Relaxed structures from a DFT study of SiCl4 adsorbed on Si(111), with one Cl on each top Si atom

They can include metastable forms and reference structures, such as a clean host or a free molecule. Learned potentials proposed many of the starting structures, and made any amorphous part.

A slab (Cl13H9Si55), relaxed in r2SCAN+rVV10 with the first 27 atoms held:
77
Lattice="11.531 0 0 -5.7655 9.9862 0 0 0 32" pbc="T T F"
H 1.921 1.11 5
H 5.765 1.11 5
H 9.609 1.11 5
H 0 4.439 5
H 3.843 4.439 5
H 7.687 4.439 5
H -1.922 7.767 5
H 1.921 7.767 5
H 5.765 7.767 5
Si 1.922 1.11 6.495
Si 5.766 1.11 6.495
Si 9.609 1.11 6.495
Si 0 4.438 6.495
Si 3.844 4.438 6.495
Si 7.687 4.438 6.495
Si -1.922 7.767 6.495
Si 1.922 7.767 6.495
Si 5.766 7.767 6.495
Si 0 0 7.28
Si 3.844 0 7.28
Si 7.687 0 7.28
Si -1.922 3.329 7.28
Si 1.922 3.329 7.28
Si 5.766 3.329 7.28
Si -3.844 6.657 7.28
Si 0 6.657 7.28
Si 3.844 6.657 7.28
Si 0.001 0 9.629
Si 3.844 0 9.629
Si 7.688 -0.001 9.629
Si -1.921 3.329 9.628
Si 1.922 3.329 9.628
Si 5.766 3.329 9.628
Si -3.842 6.659 9.628
Si 0.001 6.657 9.627
Si 3.845 6.658 9.629
Si 0.001 2.219 10.417
Si 3.844 2.219 10.413
Si 7.689 2.219 10.413
Si -1.92 5.548 10.415
Si 1.923 5.548 10.415
Si 5.767 5.548 10.414
Si -3.842 8.877 10.417
Si 0.001 8.875 10.414
Si 3.845 8.877 10.417
Si 0.001 2.219 12.773
Si 3.845 2.22 12.767
Si 7.689 2.219 12.767
Si -1.919 5.549 12.77
Si 1.922 5.549 12.77
Si 5.767 5.548 12.768
Si -3.842 8.877 12.774
Si 0.001 8.876 12.769
Si 3.845 8.877 12.774
Si 1.925 1.111 13.543
Si 5.767 1.109 13.534
Si 9.61 1.11 13.543
Si 0.002 4.439 13.542
Si 3.845 4.439 13.535
Si 7.69 4.438 13.535
Si -1.92 7.767 13.542
Si 1.923 7.767 13.542
Si 5.768 7.765 13.543
Cl 1.93 1.113 15.606
Cl 5.767 1.107 15.595
Cl 9.605 1.113 15.606
Cl 0.003 4.439 15.604
Cl 3.847 4.437 15.596
Cl 7.691 4.434 15.596
Cl -1.919 7.764 15.604
Cl 1.925 7.767 15.604
Cl 5.768 7.757 15.606
Cl 7.416 2.346 18.629
Cl 4.111 2.377 18.632
Cl 5.79 5.224 18.63
Si 5.773 3.316 19.302
Cl 5.774 3.317 21.324

A slab (Cl13H9Si55), relaxed in r2SCAN+rVV10 with the first 27 atoms held:
77
Lattice="11.531 0 0 -5.7655 9.9862 0 0 0 32" pbc="T T F"
H 1.921 1.11 5
H 5.765 1.11 5
H 9.609 1.11 5
H 0 4.439 5
H 3.843 4.439 5
H 7.687 4.439 5
H -1.922 7.767 5
H 1.921 7.767 5
H 5.765 7.767 5
Si 1.922 1.11 6.495
Si 5.766 1.11 6.495
Si 9.609 1.11 6.495
Si 0 4.438 6.495
Si 3.844 4.438 6.495
Si 7.687 4.438 6.495
Si -1.922 7.767 6.495
Si 1.922 7.767 6.495
Si 5.766 7.767 6.495
Si 0 0 7.28
Si 3.844 0 7.28
Si 7.687 0 7.28
Si -1.922 3.329 7.28
Si 1.922 3.329 7.28
Si 5.766 3.329 7.28
Si -3.844 6.657 7.28
Si 0 6.657 7.28
Si 3.844 6.657 7.28
Si 0 0 9.629
Si 7.688 0 9.629
Si -1.921 3.329 9.629
Si 1.922 3.328 9.628
Si 5.767 3.328 9.628
Si -3.842 6.658 9.628
Si -0.001 6.658 9.628
Si 3.844 6.658 9.628
Si -1.921 9.984 9.628
Si 0.001 2.218 10.416
Si 3.845 2.217 10.41
Si 7.688 2.218 10.416
Si -1.921 5.547 10.418
Si 1.921 5.548 10.41
Si 5.768 5.548 10.41
Si -3.843 8.876 10.418
Si 0.001 8.876 10.418
Si 3.845 8.876 10.416
Si 0.001 2.219 12.772
Si 3.845 2.215 12.763
Si 7.688 2.219 12.772
Si -1.921 5.547 12.775
Si 1.92 5.549 12.763
Si 5.769 5.549 12.763
Si -3.843 8.876 12.774
Si 0.001 8.876 12.774
Si 3.845 8.876 12.772
Si 1.924 1.11 13.542
Si 5.766 1.11 13.543
Si 9.61 1.109 13.543
Si 0.003 4.437 13.543
Si 3.845 4.438 13.516
Si 7.687 4.437 13.543
Si -1.92 7.766 13.544
Si 1.924 7.765 13.543
Si 5.766 7.765 13.543
Cl 1.93 1.119 15.604
Cl 5.761 1.119 15.605
Cl 9.612 1.108 15.605
Cl 0.015 4.437 15.605
Cl 3.847 4.438 15.575
Cl 7.677 4.438 15.605
Cl -1.92 7.766 15.607
Cl 1.93 7.755 15.605
Cl 5.762 7.754 15.605
Cl 3.77 2.519 18.666
Cl 5.477 5.348 18.705
Cl 2.175 5.413 18.662
Si 3.798 4.423 19.352
Cl 3.77 4.41 21.373

A slab (Cl13H9Si55), relaxed in r2SCAN+rVV10 with the first 27 atoms held:
77
Lattice="11.531 0 0 -5.7655 9.9862 0 0 0 32" pbc="T T F"
H 1.921 1.11 5
H 5.765 1.11 5
H 9.609 1.11 5
H 0 4.439 5
H 3.843 4.439 5
H 7.687 4.439 5
H -1.922 7.767 5
H 1.921 7.767 5
H 5.765 7.767 5
Si 1.922 1.11 6.495
Si 5.766 1.11 6.495
Si 9.609 1.11 6.495
Si 0 4.438 6.495
Si 3.844 4.438 6.495
Si 7.687 4.438 6.495
Si -1.922 7.767 6.495
Si 1.922 7.767 6.495
Si 5.766 7.767 6.495
Si 0 0 7.28
Si 3.844 0 7.28
Si 7.687 0 7.28
Si -1.922 3.329 7.28
Si 1.922 3.329 7.28
Si 5.766 3.329 7.28
Si -3.844 6.657 7.28
Si 0 6.657 7.28
Si 3.844 6.657 7.28
Si -1.92 3.327 9.628
Si 1.923 3.328 9.629
Si 5.766 3.328 9.628
Si -3.842 6.657 9.628
Si 0.003 6.657 9.628
Si 3.844 6.657 9.628
Si -5.764 9.984 9.629
Si -1.921 9.985 9.629
Si 1.923 9.984 9.628
Si 0.002 2.217 10.415
Si 3.845 2.218 10.416
Si 7.689 2.216 10.411
Si -1.918 5.547 10.411
Si 1.924 5.546 10.417
Si 5.766 5.547 10.412
Si -3.842 8.875 10.417
Si 0.001 8.875 10.417
Si 3.846 8.875 10.417
Si 0.003 2.216 12.77
Si 3.846 2.217 12.772
Si 7.689 2.213 12.765
Si -1.917 5.546 12.765
Si 1.925 5.545 12.774
Si 5.766 5.546 12.765
Si -3.841 8.873 12.773
Si 0.001 8.873 12.774
Si 3.847 8.874 12.774
Si 1.925 1.107 13.543
Si 5.768 1.107 13.541
Si 9.612 1.108 13.542
Si 0.003 4.435 13.54
Si 3.849 4.436 13.544
Si 7.69 4.435 13.521
Si -1.92 7.762 13.545
Si 1.924 7.765 13.544
Si 5.769 7.763 13.544
Cl 1.925 1.106 15.604
Cl 5.772 1.115 15.603
Cl 9.609 1.118 15.604
Cl -0.001 4.431 15.602
Cl 3.861 4.435 15.606
Cl 7.69 4.439 15.581
Cl -1.921 7.75 15.607
Cl 1.925 7.766 15.607
Cl 5.772 7.755 15.606
Cl 7.673 2.205 18.613
Cl -2.006 4.939 18.712
Cl 6.232 5.172 18.81
Si 7.828 4.068 19.386
Cl 7.881 3.957 21.404

A slab (Cl13H9Si55), relaxed in r2SCAN+rVV10 with the first 27 atoms held:
77
Lattice="11.531 0 0 -5.7655 9.9862 0 0 0 32" pbc="T T F"
H 1.921 1.11 5
H 5.765 1.11 5
H 9.609 1.11 5
H 0 4.439 5
H 3.843 4.439 5
H 7.687 4.439 5
H -1.922 7.767 5
H 1.921 7.767 5
H 5.765 7.767 5
Si 1.922 1.11 6.495
Si 5.766 1.11 6.495
Si 9.609 1.11 6.495
Si 0 4.438 6.495
Si 3.844 4.438 6.495
Si 7.687 4.438 6.495
Si -1.922 7.767 6.495
Si 1.922 7.767 6.495
Si 5.766 7.767 6.495
Si 0 0 7.28
Si 3.844 0 7.28
Si 7.687 0 7.28
Si -1.922 3.329 7.28
Si 1.922 3.329 7.28
Si 5.766 3.329 7.28
Si -3.844 6.657 7.28
Si 0 6.657 7.28
Si 3.844 6.657 7.28
Si 3.846 0 9.628
Si 7.688 0.001 9.629
Si -1.922 3.328 9.629
Si 1.922 3.328 9.628
Si 5.766 3.329 9.628
Si -3.843 6.658 9.628
Si 0 6.658 9.628
Si 3.844 6.658 9.628
Si -5.765 9.985 9.628
Si 0 2.217 10.414
Si 3.845 2.219 10.414
Si 7.688 2.219 10.417
Si -1.921 5.548 10.415
Si 1.922 5.548 10.412
Si 5.767 5.548 10.413
Si -3.841 8.877 10.415
Si 0.002 8.876 10.418
Si 3.844 8.877 10.415
Si 0 2.216 12.769
Si 3.845 2.22 12.769
Si 7.688 2.219 12.773
Si -1.923 5.547 12.77
Si 1.919 5.549 12.766
Si 5.767 5.549 12.767
Si -3.839 8.879 12.77
Si 0.002 8.877 12.775
Si 3.843 8.876 12.771
Si 1.924 1.112 13.543
Si 5.766 1.111 13.544
Si 9.61 1.108 13.542
Si -0.001 4.436 13.535
Si 3.843 4.441 13.532
Si 7.687 4.438 13.543
Si -1.919 7.766 13.543
Si 1.924 7.765 13.545
Si 5.77 7.769 13.534
Cl 1.929 1.119 15.605
Cl 5.764 1.113 15.607
Cl 9.611 1.106 15.604
Cl 0.005 4.429 15.596
Cl 3.846 4.443 15.594
Cl 7.684 4.443 15.605
Cl 1.935 7.749 15.607
Cl -1.915 7.764 15.605
Cl 5.78 7.771 15.595
Cl 4.272 6.722 18.627
Cl 1.189 5.561 18.737
Cl 3.744 3.482 19.015
Si 3.063 5.334 19.463
Cl 3.043 5.573 21.471
